Relaxed structures: amorphous SiO2/HfO2 with an oxide layer of 75% Mg and 25% Te

Each slab has the added oxide between SiO2 below and HfO2 above. Learned potentials melted, quenched and relaxed it. DFT then relaxed only its middle, for up to 12 steps.

A slab (Hf24Mg6O106Si24Te2), relaxed in r2SCAN:
162
Lattice="10.5 0 0 0 10.5 0 0 0 29" pbc="T T F"
O 4.816 9.271 5.433
O 5.303 1.534 5.559
O 7.318 10.379 5.644
O 2.946 6.941 5.656
O 1.127 8.597 5.747
O 5.71 4.229 5.86
Si 5.718 0.02 6.006
O 1.994 0.681 6.076
O 5.503 6.865 6.141
Si 4.252 7.87 6.149
O 0.053 6.23 6.223
Si 1.434 7.113 6.342
O 9.991 10.393 6.35
Si 5.011 2.874 6.441
O 3.381 3.003 6.407
O 7.854 5.862 6.359
O 0.699 2.908 6.516
O 8.59 2.023 6.633
Si 6.28 5.552 6.647
Si 1.025 9.971 6.575
Si 8.499 0.38 6.656
Si 2.096 2.129 6.832
Si 9.253 5.872 7.191
Si 9.8 2.844 7.363
O 5.594 0.103 7.629
O 3.852 8.416 7.615
O 9.397 4.352 7.729
O 5.571 2.79 7.986
O 1.685 7.072 7.961
O 1.512 9.627 8.105
O 8.112 10.235 8.099
O 6.005 5.307 8.248
O 2.183 1.842 8.437
O 9.069 6.907 8.454
Si 2.499 8.381 8.497
O 10.091 1.973 8.7
Si 6.66 10.375 8.811
Si 5.738 3.947 9.124
O 6.174 8.962 9.454
Si 1.058 2.041 9.565
O 4.274 4.074 9.86
O 2.675 8.368 10.048
O 6.831 0.912 10.056
Si 8.846 6.622 10.06
O 1.537 3.459 10.249
O 6.851 3.789 10.24
O 9.126 5.074 10.475
O 7.269 6.854 10.543
O 1.401 0.866 10.653
Si 6.298 8.118 10.802
Si 3.046 3.745 10.914
O 9.693 7.61 10.996
O 8.81 2.459 11.174
Si 8.173 3.955 11.154
Si 7.913 1.084 11.294
O 4.827 7.618 11.34
O 8.988 10.393 11.328
Si 3.401 8.518 11.447
O 3.468 2.264 11.554
O 3.854 10.117 11.558
Si 2.656 0.869 11.727
O 2.928 4.938 11.967
O 6.851 9.025 12.024
Hf 8.931 8.755 12.431
O 2.631 7.735 12.567
O 7.079 1.243 12.708
O 7.834 4.267 12.701
Mg 4.027 6.264 12.779
Mg 5.608 10.398 12.981
O 2.152 0.515 13.154
Mg 1.408 6.214 13.34
Mg 8.073 2.608 13.836
O 7.903 7.574 13.849
Mg 7.266 5.663 13.857
O 10.393 7.414 13.856
O 0.743 4.53 13.996
O 9.411 10.015 13.999
Mg 0.636 0.588 14.121
O 5.398 5.742 14.086
O 9.978 2.175 14.397
O 2.946 6.326 14.668
O 4.841 9.938 14.694
Si 9.158 7.221 14.849
Si 0.547 3.296 14.912
O 1.923 2.384 15.271
O 8.652 5.755 15.346
O 7.454 3.291 15.63
Te 4.342 5.775 15.704
O 0.606 10.099 15.887
Te 9.18 10.129 15.936
O 4.559 2.597 16.058
O 9.143 8.218 16.192
O 5.041 7.43 16.312
Si 3.043 2.189 16.42
O 0.017 3.73 16.434
Hf 4.554 9.405 16.466
Hf 8.609 4.424 16.863
O 3.105 0.664 17.131
Hf 6.102 2.966 17.346
O 6.102 10.295 17.369
O 6.602 4.949 17.616
O 2.712 5.84 17.607
O 2.928 8.656 17.736
O 9.889 0.338 17.832
O 2.516 2.985 17.765
O 9.912 5.781 17.788
Hf 1.312 9.878 17.886
O 8.083 2.729 18.127
Hf 1.126 4.587 18.09
O 4.948 2.699 18.868
O 0.565 8.372 18.881
O 7.785 8.033 18.962
O 5.129 8.053 19.047
Hf 3.067 7.047 19.1
Hf 9.465 1.718 19.185
O 0.261 3.198 19.172
Hf 6.37 6.388 19.171
Hf 6.414 9.659 19.195
Hf 3.32 1.642 19.285
Hf 9.624 7.077 19.276
O 1.465 0.546 19.52
O 4.6 0.179 19.723
O 4.552 5.69 19.707
O 1.218 5.854 19.714
O 8.021 0.3 19.767
O 8.15 5.616 19.779
O 2.885 1.639 21.345
O 6.381 1.635 21.347
O 9.885 1.634 21.351
O 2.887 6.888 21.353
O 6.383 6.885 21.356
O 9.882 6.884 21.356
O 2.88 4.362 21.548
O 6.381 4.361 21.547
O 9.886 4.357 21.547
O 6.384 9.607 21.546
O 9.882 9.609 21.542
O 2.881 9.613 21.551
Hf 1.131 0.225 21.832
Hf 4.634 0.222 21.833
Hf 8.132 0.223 21.832
Hf 1.133 5.473 21.84
Hf 4.631 5.475 21.841
Hf 8.134 5.474 21.838
Hf 2.882 2.885 22.933
Hf 6.381 2.887 22.931
Hf 9.883 2.888 22.934
Hf 2.882 8.138 22.937
Hf 6.383 8.136 22.938
Hf 9.883 8.141 22.935
O 1.14 1.592 23.306
O 4.634 1.592 23.305
O 8.126 1.595 23.303
O 1.139 6.845 23.309
O 4.633 6.842 23.315
O 8.134 6.844 23.311
O 1.131 4.032 23.366
O 4.628 4.032 23.361
O 8.134 4.035 23.358
O 1.128 9.285 23.36
O 4.634 9.282 23.359
O 8.133 9.286 23.359

A slab (Hf24Mg6O106Si24Te2), relaxed in r2SCAN:
162
Lattice="10.5 0 0 0 10.5 0 0 0 29" pbc="T T F"
O 3.835 1.949 5.495
O 5.42 7.312 5.494
O 4.566 9.791 5.578
O 4.214 4.76 5.742
O 7.179 9.641 5.656
O 2.009 0.063 5.929
O 2.869 7.014 6.033
O 0.617 8.298 5.986
O 9.753 10.49 5.987
Si 3.579 0.453 6.138
O 0.619 5.64 6.122
Si 5.799 8.831 6.06
Si 4.319 6.324 6.238
O 7.817 1.751 6.345
Si 3.627 3.347 6.341
Si 8.202 0.136 6.468
O 2.006 3.444 6.519
Si 0.658 9.84 6.484
O 9.778 3.491 6.629
Si 1.352 7.005 6.582
Si 0.667 4.243 6.952
Si 8.435 2.931 7.329
O 3.978 0.544 7.716
O 4.425 3.103 7.737
O 5.976 8.555 7.653
O 4.625 6.351 7.84
O 7.401 4.099 7.852
O 0.725 9.852 8.092
O 8.092 10.269 8.062
O 1.272 7.04 8.215
Si 4.677 1.736 8.575
O 0.771 4.534 8.55
O 8.822 2.155 8.696
Si 5.634 7.336 8.666
O 6.238 1.427 8.899
Si 7.788 0.97 9.111
O 6.863 6.361 9.116
Si 6.971 4.717 9.316
Si 0.993 5.918 9.337
Si 0.788 9.999 9.681
O 5.481 4.403 9.915
O 3.957 1.637 10.011
O 5.026 7.978 10.011
O 2.36 9.947 10.02
O 2.307 5.764 10.242
O 0.278 0.93 10.32
O 10.249 6.273 10.271
O 10.464 8.835 10.377
O 7.888 3.939 10.496
O 7.905 1.114 10.751
Si 3.297 0.443 10.884
Si 9.981 7.574 11.251
Si 7.617 2.593 11.485
Si 5.344 4.141 11.526
Si 4.728 8.36 11.587
O 4.262 9.926 11.636
Si 2.913 5.773 11.703
O 8.516 7.673 11.683
Si 0.719 1.316 11.833
O 6.003 2.68 11.8
O 3.728 4.315 11.819
O 2.356 1.319 11.877
O 3.607 7.178 12.018
Mg 7.06 6.84 12.392
O 0.48 2.776 12.49
O 6.013 5.241 12.481
O 0.48 7.457 12.537
O 5.904 8.261 12.609
O 0.227 0.142 12.816
O 8.366 2.536 12.92
O 1.893 5.375 12.923
Mg 2.398 3.137 13.13
Si 0.679 6.266 13.617
O 9.876 5.292 13.677
O 3.918 2.196 13.808
Mg 8.09 0.637 13.912
Hf 9.999 3.353 14.32
Si 0.075 0.055 14.447
O 9.34 9.513 14.597
Te 4.401 5.363 14.671
O 9.769 1.419 14.851
O 1.368 3.453 15.02
O 1.076 6.892 15.061
O 6.609 0.597 15.164
Hf 4.978 1.865 15.286
O 5.46 3.873 15.278
O 5.621 6.617 15.252
O 1.421 10.371 15.275
Te 7.483 5.392 15.413
Mg 9.945 7.988 15.553
O 8.638 3.828 15.872
O 8.445 6.865 16.061
O 3.342 5.344 16.287
O 3.45 1.617 16.684
Hf 2.047 3.545 17.029
Hf 2.09 7.006 17.147
O 0.628 8.55 17.059
O 3.161 8.772 17.054
Hf 7.082 0.062 17.189
O 0.942 1.853 17.212
O 5.987 1.929 17.21
O 0.903 5.236 17.176
O 6.76 5.192 17.221
O 5.946 8.844 17.159
Hf 2.023 10.495 17.193
Mg 7.479 3.216 17.689
Mg 7.392 7.454 17.691
O 8.503 9.204 17.677
O 8.512 1.38 17.768
O 3.692 3.671 18.333
O 3.671 6.782 18.479
Hf 5.089 5.271 18.629
Hf 4.622 8.733 18.581
Hf 4.659 1.821 18.679
Hf 10.129 1.946 18.704
Hf 10.05 8.605 18.728
O 3.512 0.093 18.764
O 9.008 3.692 18.764
Hf 10.142 5.278 18.751
O 8.965 6.87 18.771
O 0.657 10.484 18.977
O 6.105 0.11 19.076
O 1.036 3.547 19.117
O 1.041 7.046 19.091
O 6.104 3.529 19.206
O 6.091 7.046 19.154
O 5.005 1.798 20.779
O 10.26 1.782 20.781
O 5.009 5.288 20.78
O 10.264 5.285 20.782
O 5.007 8.785 20.772
O 10.257 8.791 20.775
O 2.284 1.792 20.979
O 7.534 1.791 20.974
O 2.287 5.289 20.975
O 7.539 5.286 20.969
O 2.284 8.79 20.967
O 7.531 8.787 20.979
Hf 1.169 0.039 21.261
Hf 6.421 0.04 21.261
Hf 1.171 3.54 21.267
Hf 6.418 3.54 21.264
Hf 1.171 7.04 21.259
Hf 6.42 7.035 21.261
Hf 3.755 1.791 22.365
Hf 9.005 1.787 22.363
Hf 3.756 5.29 22.365
Hf 9.004 5.285 22.362
Hf 3.755 8.789 22.355
Hf 9.007 8.786 22.36
O 5.047 0.041 22.728
O 10.298 0.035 22.735
O 5.049 3.542 22.739
O 10.298 3.535 22.736
O 5.049 7.04 22.732
O 10.299 7.042 22.729
O 2.608 0.038 22.786
O 7.858 0.04 22.788
O 2.607 3.543 22.796
O 7.857 3.54 22.791
O 2.608 7.043 22.786
O 7.858 7.032 22.788

A slab (Hf24Mg6O106Si24Te2), relaxed in r2SCAN:
162
Lattice="10.5 0 0 0 10.5 0 0 0 29" pbc="T T F"
O 3.696 0.195 5.495
O 1.957 2.213 5.533
O 0.95 10.071 5.582
O 6.264 9.827 5.695
O 7.103 7.134 5.868
O 8.821 9.131 5.878
Si 2.177 0.62 5.955
O 6.562 4.452 5.963
O 1.336 4.87 6.049
O 9.173 5.46 5.959
O 0.394 7.495 6.21
O 3.919 3.954 6.308
Si 7.304 8.705 6.323
Si 5.102 0.3 6.351
Si 2.313 3.588 6.399
Si 7.601 5.665 6.405
Si 10.387 9.056 6.366
O 5.554 1.892 6.471
Si 0.138 5.901 6.56
Si 5.445 3.518 6.766
O 2.238 0.575 7.564
O 4.855 10.169 7.836
O 2.057 3.175 7.947
O 6.982 8.707 7.937
O 10.259 9.547 7.909
O 7.612 5.646 8.028
O 0.058 5.784 8.174
O 5.776 3.847 8.355
Si 1.889 1.726 8.631
O 4.657 7.613 8.741
Si 5.565 8.991 8.701
O 0.335 1.472 9.027
O 2.792 5.817 8.994
Si 6.919 4.729 9.159
Si 10.296 10.442 9.237
Si 1.218 5.993 9.33
Si 4.261 6.411 9.729
O 2.986 1.631 9.777
O 8.854 0.006 9.961
O 5.662 5.595 9.966
O 7.988 4.118 10.209
O 5.788 9.36 10.234
O 0.902 9.723 10.179
O 0.723 6.41 10.714
O 3.603 6.901 11.113
O 8.715 8.134 11.208
Si 3.319 1.502 11.34
Si 8.603 9.679 11.359
O 4.65 0.663 11.594
Si 8.482 3.917 11.826
Si 5.606 9.878 11.789
Si 1.059 10.036 11.762
O 3.638 2.99 11.875
O 1.957 0.86 11.997
Mg 9.857 6.934 12.136
O 7.21 10.216 12.089
O 9.348 2.634 12.335
O 1.914 8.764 12.291
O 9.991 10.248 12.294
O 9.42 5.087 12.416
Si 3.266 7.86 12.373
O 7.012 3.881 12.542
O 4.656 8.714 12.502
Si 3.605 3.254 13.478
Mg 0.262 3.766 13.583
O 2.972 6.868 13.615
Mg 9.14 1.246 13.712
O 2.318 4.192 13.69
O 7.087 8.02 13.877
O 9.73 7.909 13.957
O 4.99 3.836 14.122
Si 6.653 3.751 14.116
O 5.365 0.045 14.203
O 3.335 1.848 14.175
Te 5.836 6.648 14.194
Si 8.432 8.619 14.608
O 0.26 1.663 14.809
O 7.39 2.49 14.786
O 7.023 5.217 14.83
O 8.376 10.224 14.763
Si 4.051 0.589 14.919
O 0.517 5.337 14.896
Te 2.343 5.848 15.143
O 2.75 10.143 15.164
Mg 6.723 0.724 15.461
Mg 10.133 6.914 15.685
O 5.045 7.201 15.727
O 1.55 7.446 15.922
Hf 1.047 0.261 15.962
O 8.426 7.947 16.096
O 4.723 1.278 16.278
O 0.315 9.378 17.26
O 2.269 0.953 17.451
O 7.087 1.031 17.497
O 10.15 1.346 17.605
O 10.132 3.864 17.619
O 3.143 3.467 17.682
O 6.621 3.543 17.654
O 3.064 6.291 17.719
O 6.661 6.263 17.732
O 10.081 6.719 17.758
Mg 4.861 7.441 17.751
Hf 4.948 2.471 17.855
Hf 8.453 2.618 18.004
Hf 8.036 7.653 18.024
Hf 1.613 7.773 18.014
Hf 1.275 2.71 18.096
O 3.404 8.865 18.133
O 6.29 8.814 18.23
Hf 6.832 10.435 19.141
Hf 10.226 10.419 19.11
Hf 10.116 5.274 19.202
O 8.58 9.296 19.167
Hf 2.942 10.444 19.152
Hf 6.559 5.036 19.253
Hf 3.212 5.071 19.253
O 4.866 0.989 19.362
O 8.399 4.01 19.445
O 4.879 3.842 19.476
O 1.36 4.074 19.522
O 1.328 9.27 19.55
O 8.457 1.333 19.647
O 1.336 1.377 19.696
O 4.87 6.428 19.686
O 8.368 6.511 19.713
O 1.371 6.555 19.676
O 3.128 0.123 21.328
O 6.632 0.124 21.328
O 10.131 0.123 21.329
O 3.135 5.374 21.328
O 6.637 5.373 21.325
O 10.133 5.372 21.327
O 3.136 2.651 21.528
O 6.638 2.652 21.525
O 10.136 2.651 21.526
O 3.135 7.902 21.522
O 6.634 7.901 21.52
O 10.135 7.901 21.523
Hf 1.384 1.539 21.814
Hf 4.888 1.541 21.813
Hf 8.385 1.539 21.814
Hf 1.385 6.79 21.81
Hf 4.884 6.79 21.808
Hf 8.385 6.789 21.807
Hf 3.136 4.125 22.915
Hf 6.638 4.128 22.913
Hf 10.135 4.125 22.914
Hf 3.134 9.377 22.913
Hf 6.633 9.374 22.912
Hf 10.133 9.376 22.913
O 1.382 0.171 23.287
O 4.882 0.172 23.284
O 8.383 0.172 23.289
O 1.385 2.979 23.342
O 4.889 2.981 23.339
O 8.386 2.982 23.339
O 1.386 5.42 23.283
O 4.888 5.422 23.282
O 8.385 5.425 23.285
O 1.384 8.23 23.335
O 4.885 8.23 23.336
O 8.382 8.231 23.332

A slab (Hf24Mg6O106Si24Te2), relaxed in r2SCAN:
162
Lattice="10.5 0 0 0 10.5 0 0 0 29" pbc="T T F"
O 8.274 3.358 5.401
O 6.327 1.685 5.483
O 5.627 4.313 5.717
O 10.084 5.055 5.811
O 4.597 10.316 5.843
O 1.891 0.118 5.941
Si 6.782 3.162 5.973
O 0.167 2.249 6.116
O 9.786 10.264 6.242
Si 9.652 3.538 6.257
O 1.067 7.062 6.263
O 9.02 7.674 6.283
O 7.184 9.766 6.345
Si 5.993 0.391 6.41
O 3.271 8.268 6.482
Si 0.534 0.724 6.645
O 3.303 5.57 6.558
Si 10.114 6.482 6.621
Si 3.222 9.884 6.563
Si 8.67 9.215 6.773
Si 4.653 4.762 6.982
Si 2.508 6.942 6.975
O 6.888 3.154 7.601
O 4.352 3.371 7.819
O 9.363 3.619 7.84
O 5.704 0.952 7.934
O 5.41 5.811 7.948
O 3.261 10.345 8.115
O 9.987 6.098 8.213
O 0.81 0.624 8.274
Si 5.638 2.513 8.408
O 8.748 9.251 8.395
O 2.224 7.022 8.567
Si 9.175 4.836 8.879
O 6.569 7.898 8.893
O 7.698 5.417 9.143
Si 6.348 6.304 9.148
Si 2.168 0.381 9.164
Si 7.817 8.718 9.602
O 2.503 1.946 9.716
O 5.78 2.703 9.962
O 2.863 4.783 9.964
Si 2.211 6.299 10.013
O 9.574 4.194 10.304
O 7.103 10.037 10.286
O 2.124 9.963 10.513
O 0.725 6.063 10.615
O 5.707 6.113 10.633
Si 2.61 3.282 10.662
O 8.512 7.84 10.707
O 2.743 7.454 11.038
Si 5.293 2.317 11.441
Si 0.145 4.723 11.369
O 5.095 0.688 11.536
O 1.255 3.542 11.546
Si 6.109 9.939 11.532
O 5.269 8.555 11.598
O 3.83 2.98 11.694
Si 2.051 8.797 11.668
Si 5.577 7.001 11.955
Mg 9.684 7.305 12.079
O 0.546 8.699 12.219
O 6.394 2.828 12.454
O 10.1 5.374 12.73
O 4.491 6.337 12.886
O 6.94 7.068 12.939
O 7.027 9.919 12.921
O 2.82 9.083 13.133
O 2.53 5.033 13.937
O 9.068 8.344 13.948
Mg 0.099 9.622 13.978
Hf 7.069 2.311 14.242
Mg 0.756 4.827 14.247
Te 7.258 8.483 14.155
Si 3.804 5.856 14.26
O 5.375 1.078 14.377
O 8.724 1.27 14.373
Te 3.542 1.11 14.614
O 7.559 4.222 14.682
Si 2.713 8.625 14.727
O 0.684 0.75 14.906
O 10.328 3.346 15.016
O 3.549 7.285 15.107
O 4.833 5.037 15.19
Si 10.008 1.788 15.288
O 1.185 8.46 15.263
O 3.485 9.88 15.454
Mg 9.129 4.784 15.764
O 0.174 5.95 15.818
O 3.607 1.963 16.245
O 6.707 2.503 16.217
Hf 6.382 4.702 16.257
O 7.681 6.387 16.266
O 9.51 1.751 16.875
Hf 0.446 7.378 17.027
O 8.472 4.152 17.588
O 9.217 8.303 17.698
O 5.681 8.714 17.724
O 5.619 6.153 17.772
O 2.194 8.07 17.811
O 5.521 3.653 17.922
Hf 7.238 7.419 17.945
Hf 7.599 2.235 18.003
Mg 4.039 7.362 18.015
O 2.128 3.069 18.097
Mg 0.422 2 18.246
Hf 4.04 2.157 18.167
O 5.883 1.14 18.51
O 0.371 5.763 18.656
O 0.625 0.161 18.785
O 3.553 0.38 18.995
O 8.494 0.845 19.074
O 3.576 5.764 19.184
Hf 1.965 4.572 19.344
Hf 2.107 9.441 19.324
Hf 9.339 9.652 19.337
Hf 5.503 9.866 19.326
Hf 9.087 4.772 19.387
Hf 5.449 4.907 19.427
O 7.51 6.059 19.453
O 7.374 8.786 19.726
O 0.19 3.368 19.822
O 7.461 3.38 19.819
O 3.978 8.498 19.842
O 3.955 3.339 19.901
O 0.412 8.415 19.933
O 2.135 4.487 21.488
O 5.636 4.491 21.49
O 9.127 4.491 21.49
O 2.135 9.736 21.483
O 5.636 9.739 21.485
O 9.126 9.74 21.485
O 2.138 1.96 21.679
O 5.64 1.963 21.685
O 9.138 1.964 21.683
O 2.137 7.21 21.681
O 5.638 7.212 21.685
O 9.136 7.213 21.683
Hf 0.388 3.076 21.971
Hf 3.888 3.076 21.97
Hf 7.387 3.081 21.974
Hf 0.388 8.324 21.967
Hf 3.889 8.325 21.968
Hf 7.387 8.33 21.971
Hf 2.138 0.488 23.066
Hf 5.639 0.49 23.07
Hf 9.137 0.491 23.069
Hf 2.138 5.739 23.071
Hf 5.638 5.74 23.075
Hf 9.136 5.741 23.074
O 0.386 4.445 23.442
O 3.888 4.445 23.444
O 0.385 9.695 23.436
O 3.887 9.694 23.439
O 7.386 9.696 23.447
O 0.389 1.636 23.496
O 3.887 1.635 23.497
O 7.389 1.637 23.497
O 7.385 4.447 23.452
O 0.388 6.887 23.497
O 3.887 6.887 23.498
O 7.389 6.889 23.499

A slab (Hf24Mg6O106Si24Te2), relaxed in r2SCAN:
162
Lattice="10.5 0 0 0 10.5 0 0 0 29" pbc="T T F"
O 10.432 10.447 5.239
O 2.629 0.649 5.34
O 0.204 5.222 5.337
O 7.85 9.579 5.362
O 0.784 2.546 5.518
O 2.8 4.302 5.457
O 8.093 5.905 5.528
O 5.471 4.987 5.569
O 6.049 7.687 5.721
O 9.876 7.841 5.691
O 5.212 10.276 5.736
Si 1.084 0.961 5.821
Si 1.238 4.073 5.918
Si 9.383 9.387 5.932
Si 6.55 6.152 6.035
Si 9.622 6.257 6.038
O 4.524 2.376 6.052
Si 6.425 9.243 6.12
Si 4.026 0.804 6.208
Si 4.257 4.004 6.152
O 1.032 0.646 7.408
O 1.184 4.244 7.53
O 9.28 9.691 7.537
O 6.723 6.075 7.63
O 3.598 0.367 7.742
O 4.113 4.438 7.709
O 9.85 6.064 7.656
O 6.734 9.429 7.722
Si 2.177 0.593 8.531
Si 8.024 10.09 8.486
O 7.815 1.216 8.576
Si 0.467 5.274 8.55
O 5.628 2.714 8.856
Si 4.807 4.065 9.109
Si 6.492 6.585 9.144
O 2.524 1.923 9.335
O 1.551 6.157 9.366
Si 6.978 2.115 9.589
O 10.104 4.529 9.726
O 5.885 5.134 9.732
O 7.94 7.029 9.673
O 5.418 7.646 9.693
O 1.709 9.978 9.654
O 7.996 9.638 9.994
O 10.131 8.328 10.055
O 7.926 3.251 10.236
O 3.849 3.795 10.388
Si 8.591 8.242 10.548
O 6.446 1.2 10.796
Si 3.034 2.438 10.765
Si 0.836 9.143 10.766
Si 9.038 4.246 10.911
Si 2.011 6.412 10.925
O 3.599 6.39 11.005
Si 4.795 7.493 11.258
O 1.63 7.905 11.449
O 1.675 2.712 11.515
O 4.018 1.51 11.707
Mg 6.282 4.815 11.681
O 8.184 5.359 11.659
O 4.345 8.882 11.837
O 1.361 5.292 11.904
O 0.275 10.086 11.961
Si 5.65 1.68 12.108
O 8.329 8.292 12.111
O 9.848 3.581 12.211
O 5.835 6.631 12.16
Si 0.974 3.806 12.46
O 6.056 3.144 12.585
Mg 7.592 6.743 13.076
Mg 4.003 10.179 13.145
O 5.911 0.568 13.257
O 9.016 1.105 13.333
Mg 7.654 9.751 13.426
Si 10.276 0.105 13.45
O 1.399 3.374 13.92
Mg 8.452 2.966 13.966
O 1.211 0.46 14.13
O 7.401 5.014 14.298
O 9.598 9.448 14.421
O 7.253 8.052 14.487
O 3.541 1.296 14.733
O 0.859 5.662 14.665
O 4.554 9.499 14.894
Te 0.789 7.453 15.042
Te 5.745 4.618 15.182
O 5.051 6.359 15.243
Si 2.148 0.852 15.409
Hf 5.5 0.906 15.456
O 7.012 2.357 15.487
O 9.505 3.635 15.714
Hf 5.724 8.196 15.688
Hf 1.307 4.003 15.819
O 6.946 10.127 15.806
O 9.592 7.201 15.909
Mg 8.705 5.43 16.342
Hf 8.731 9.159 16.314
O 1.387 1.971 16.355
O 1.95 7.357 16.49
O 2.046 10.154 16.533
O 3.154 4.367 16.557
O 9.232 0.682 16.699
O 6.716 4.799 16.795
Hf 8.467 2.497 17.043
O 7.191 8.043 17.246
O 4.822 1.03 17.283
O 0.75 4.963 17.535
O 10.318 9.168 17.649
O 4.387 8.512 17.724
Hf 0.566 0.51 17.83
Hf 2.427 8.44 18.087
O 8.654 4.482 18.224
O 10.076 2.233 18.488
Hf 3.254 4.858 18.459
O 5.017 6.04 18.531
O 7.109 2.519 18.606
Hf 5.987 7.961 18.846
Hf 6.526 4.694 18.924
Hf 5.498 1.527 19.013
O 4.742 3.457 18.983
Hf 10.472 4.112 19.052
O 2.357 6.683 19.149
O 1.868 10.089 19.215
O 1.988 3.422 19.312
O 6.522 10.12 19.348
O 7.377 6.528 19.483
O 5.837 8.233 20.845
O 5.921 4.898 20.947
O 0.547 4.96 20.862
O 3.12 8.387 21.039
O 0.675 1.348 21.052
O 5.932 1.421 21.096
O 3.197 4.925 21.098
O 0.667 8.289 21.061
O 3.137 1.269 21.184
Hf 2.297 3.133 21.326
Hf 2.09 6.587 21.345
Hf 7.124 10.082 21.332
O 8.392 4.625 21.388
Hf 2.008 10.083 21.409
Hf 7.333 6.452 21.515
O 8.368 8.477 21.559
O 8.443 0.993 21.984
Hf 7.244 2.93 22.474
Hf 4.607 8.36 22.453
Hf 9.971 4.811 22.572
Hf 4.726 5.061 22.607
Hf 10.029 8.152 22.61
Hf 4.659 1.174 22.706
Hf 10.204 1.474 22.705
O 3.883 3.138 22.776
O 0.967 3.137 22.852
O 0.777 6.563 22.914
O 3.464 6.678 22.943
O 5.955 6.89 22.89
O 5.902 9.897 22.902
O 8.837 6.503 23.033
O 3.353 10.02 23.015
O 0.375 10.048 23.058
O 9.055 3.083 23.414
O 6.415 4.416 23.394
O 6.185 1.864 23.714

A slab (Hf24Mg6O106Si24Te2), relaxed in r2SCAN:
162
Lattice="10.5 0 0 0 10.5 0 0 0 29" pbc="T T F"
O 8.019 7.15 5.42
O 6.321 9.27 5.525
O 5.318 6.712 5.671
O 4.869 4.063 5.812
O 8.17 0.663 5.875
O 5.598 1.404 6.047
Si 6.573 7.713 5.998
O 0.346 6.641 6.067
O 3.066 2.214 6.225
Si 6.651 0.181 6.312
O 2.818 5.676 6.318
Si 4.449 5.534 6.412
O 0.367 1.914 6.463
Si 4.62 2.615 6.545
Si 9.285 6.987 6.458
O 8.524 3.012 6.644
Si 9.27 1.555 6.74
O 1.88 10.378 6.79
Si 1.857 1.486 7.022
Si 1.638 6.504 7.069
O 9.398 8.479 7.11
O 8.886 5.684 7.34
O 2.342 7.92 7.389
O 6.735 7.722 7.617
Si 8.494 4.187 7.757
O 6.513 10.289 7.91
O 4.791 5.529 8.007
Si 1.972 9.331 8.023
O 9.37 0.597 8.063
O 4.869 2.918 8.146
Si 9.541 9.507 8.366
O 7.057 4.287 8.457
O 1.124 5.967 8.535
O 2.27 1.735 8.61
Si 6.81 8.898 8.727
O 9.59 3.572 8.785
Si 5.484 4.293 8.802
O 0.569 9.319 8.86
O 3.149 9.835 9.015
O 8.315 9.046 9.36
Si 2.895 0.744 9.774
O 5.649 8.598 9.764
Si 0.863 6.215 10.156
Si 9.84 3.726 10.366
O 5.294 4.501 10.393
O 4.322 1.061 10.479
O 10.091 5.293 10.614
O 0.715 7.659 10.779
O 0.645 2.881 10.851
O 2.19 5.536 10.872
O 1.773 0.495 10.983
O 8.552 3.095 11.108
O 6.964 0.951 11.159
Si 5.176 8.167 11.218
O 3.611 7.764 11.372
Si 5.424 0.666 11.631
O 6.027 6.81 11.617
O 9.74 0.881 11.819
Si 0.747 1.554 11.769
Si 5.547 5.211 11.838
Si 8.273 1.685 11.873
Si 2.913 6.389 12.019
O 5.351 9.558 12.077
Mg 1.354 8.767 12.19
O 4.101 5.451 12.592
O 6.448 4.359 12.819
O 4.961 1.536 12.924
O 1.434 1.819 13.198
O 2.011 7 13.203
O 7.852 1.908 13.379
Mg 3.249 2.34 13.741
O 8.473 6.913 14.134
O 1.331 9.44 14.106
Hf 6.204 2.803 14.181
Te 6.682 7.53 14.338
O 4.403 3.573 14.642
O 9.318 4.397 14.69
Mg 1.074 0.744 14.979
Hf 1.702 7.764 15.143
Si 9.203 5.915 15.22
O 3.105 1.115 15.319
O 6.203 6.05 15.37
O 5.953 1.008 15.485
Mg 4.399 5.258 15.534
O 0.136 6.595 15.462
Te 4.533 10.331 15.451
O 10.05 1.899 15.569
Si 9.009 3.126 15.685
O 7.394 2.994 15.789
O 3.406 6.978 15.781
O 6.775 8.538 15.866
O 8.591 6.028 16.729
O 1.39 8.32 17.088
O 9.293 3.573 17.237
O 1.345 0.477 17.301
O 4.262 10.345 17.276
O 1.564 3.004 17.445
Mg 6.723 1.67 17.495
O 4.858 5.399 17.457
Hf 6.652 6.837 17.519
O 8.552 0.763 17.578
O 4.922 2.562 17.56
O 1.501 5.865 17.746
Hf 3.137 1.734 17.815
Hf 10.327 1.78 17.82
Hf 10.254 7.041 17.832
Hf 3.335 6.95 17.965
O 5.212 7.93 18.128
O 8.166 8.057 18.121
Hf 1.489 9.631 18.917
O 6.933 3.086 18.991
Hf 5.06 4.062 18.98
Hf 1.524 4.308 19.029
Hf 8.481 9.83 18.997
Hf 8.541 4.221 19.077
Mg 4.801 9.593 19.141
O 6.888 5.661 19.229
O 3.002 8.4 19.238
O 10.346 8.481 19.161
O 3.231 3.163 19.307
O 6.661 0.11 19.352
O 3.098 0.515 19.429
O 10.282 3.125 19.416
O 10.058 5.733 19.363
O 10.286 0.468 19.459
O 3.317 5.634 19.503
O 1.48 4.515 21.118
O 4.976 4.516 21.12
O 8.485 4.519 21.12
O 1.476 9.766 21.112
O 4.985 9.767 21.113
O 8.48 9.768 21.113
O 1.484 1.794 21.301
O 4.979 1.795 21.306
O 8.481 1.794 21.306
O 1.481 7.04 21.31
O 4.98 7.042 21.308
O 8.479 7.043 21.308
Hf 3.23 0.676 21.591
Hf 6.73 0.677 21.594
Hf 10.232 0.675 21.593
Hf 3.23 5.923 21.603
Hf 6.729 5.926 21.6
Hf 10.23 5.924 21.603
Hf 1.483 3.259 22.699
Hf 4.979 3.259 22.701
Hf 8.483 3.259 22.699
Hf 1.48 8.51 22.697
Hf 4.981 8.511 22.697
Hf 8.48 8.514 22.698
O 3.23 2.107 23.126
O 6.73 2.113 23.122
O 10.234 2.11 23.119
O 3.226 4.55 23.076
O 6.731 4.553 23.071
O 10.235 4.552 23.077
O 3.232 7.36 23.129
O 6.729 7.363 23.126
O 10.228 7.362 23.125
O 3.228 9.8 23.059
O 6.732 9.806 23.069
O 10.229 9.804 23.068
